Relaxed surfaces of IrSi (Pnma)

Miller indices refer to the conventional cell with roughly a = 5.6 Å, b = 3.2 Å, c = 6.3 Å. A slab's termination, or an adsorbate's site, needn't be the most stable one. Unless it was free, the lattice is the bulk crystal's, which may come from another functional.

A (011) slab with CO added as an adsorbate (1 C, 12 Ir, 1 O and 12 Si atoms), relaxed in r2SCAN with the first 14 atoms held:
26
Lattice="5.541 0 0 0 7.0646 0 0 0 21.8995" pbc="T T F"
Si 3.777 0.851 6.175
Si 4.535 4.383 6.175
Ir 0.036 2.347 6.74
Ir 2.735 5.879 6.74
Ir 2.845 2.879 6.976
Ir 5.467 6.411 6.976
Si 1.704 0.822 7.629
Si 1.066 4.354 7.629
Si 4.527 2.796 8.807
Si 3.785 6.328 8.807
Ir 5.523 0.779 9.652
Ir 2.753 1.258 9.748
Ir 2.788 4.311 9.652
Ir 0.018 4.79 9.748
Si 0.992 2.775 10.602
Si 1.759 6.31 10.566
Si 4.49 1.304 11.746
Si 3.876 4.784 11.728
Ir 2.65 2.732 12.367
Ir 0.085 6.295 12.393
Ir 2.832 6.804 12.616
Ir 5.458 3.315 13.006
Si 1.044 1.21 13.238
Si 1.796 4.785 13.202
C 4.775 3.601 14.733
O 4.354 3.73 15.792

A (011) slab with CO added as an adsorbate (1 C, 12 Ir, 1 O and 12 Si atoms), relaxed in r2SCAN with the first 14 atoms held:
26
Lattice="5.541 0 0 0 7.0646 0 0 0 21.8995" pbc="T T F"
Si 3.777 0.851 6.175
Si 4.535 4.383 6.175
Ir 0.036 2.347 6.74
Ir 2.735 5.879 6.74
Ir 2.845 2.879 6.976
Ir 5.467 6.411 6.976
Si 1.704 0.822 7.629
Si 1.066 4.354 7.629
Si 4.527 2.796 8.807
Si 3.785 6.328 8.807
Ir 5.523 0.779 9.652
Ir 2.753 1.258 9.748
Ir 2.788 4.311 9.652
Ir 0.018 4.79 9.748
Si 1.006 2.773 10.56
Si 1.732 6.293 10.593
Si 4.49 1.142 11.751
Si 3.836 4.647 11.76
Ir 0.032 6.147 12.488
Ir 2.78 6.704 12.647
Ir 0.073 3.157 12.682
Ir 2.852 2.601 12.899
Si 1.757 4.72 13.236
Si 0.964 1.08 13.257
C 3.452 2.527 14.649
O 3.793 2.482 15.745

A (011) slab (12 Ir and 12 Si atoms), relaxed in r2SCAN with the first 14 atoms held:
24
Lattice="5.541 0 0 0 7.0646 0 0 0 21.8995" pbc="T T F"
Si 3.777 0.851 6.175
Si 4.535 4.383 6.175
Ir 0.036 2.347 6.74
Ir 2.735 5.879 6.74
Ir 2.845 2.879 6.976
Ir 5.467 6.411 6.976
Si 1.704 0.822 7.629
Si 1.066 4.354 7.629
Si 4.527 2.796 8.807
Si 3.785 6.328 8.807
Ir 5.523 0.779 9.652
Ir 2.753 1.258 9.748
Ir 2.788 4.311 9.652
Ir 0.018 4.79 9.748
Si 1.015 2.772 10.594
Si 1.755 6.304 10.592
Si 4.471 1.213 11.771
Si 3.834 4.745 11.771
Ir 2.694 2.688 12.43
Ir 0.073 6.221 12.421
Ir 5.503 3.219 12.66
Ir 2.804 6.751 12.659
Si 1.004 1.183 13.224
Si 1.765 4.716 13.226

A (011) slab with CO added as an adsorbate (1 C, 12 Ir, 1 O and 12 Si atoms), relaxed in HSE06+D4 with the first 14 atoms held:
26
Lattice="5.541 0 0 0 7.0646 0 0 0 21.8995" pbc="T T F"
Si 3.777 0.851 6.175
Si 4.535 4.383 6.175
Ir 0.036 2.347 6.74
Ir 2.735 5.879 6.74
Ir 2.845 2.879 6.976
Ir 5.467 6.411 6.976
Si 1.704 0.822 7.629
Si 1.066 4.354 7.629
Si 4.527 2.796 8.807
Si 3.785 6.328 8.807
Ir 5.523 0.779 9.652
Ir 2.753 1.258 9.748
Ir 2.788 4.311 9.652
Ir 0.018 4.79 9.748
Si 0.989 2.776 10.496
Si 1.753 6.317 10.49
Si 4.488 1.418 11.679
Si 3.882 4.931 11.659
Ir 2.658 2.863 12.215
Ir 0.103 6.419 12.302
Ir 2.842 6.926 12.494
Ir 5.469 3.446 12.804
Si 1.057 1.341 13.07
Si 1.797 4.91 13.07
C 4.829 3.731 14.548
O 4.438 3.856 15.61
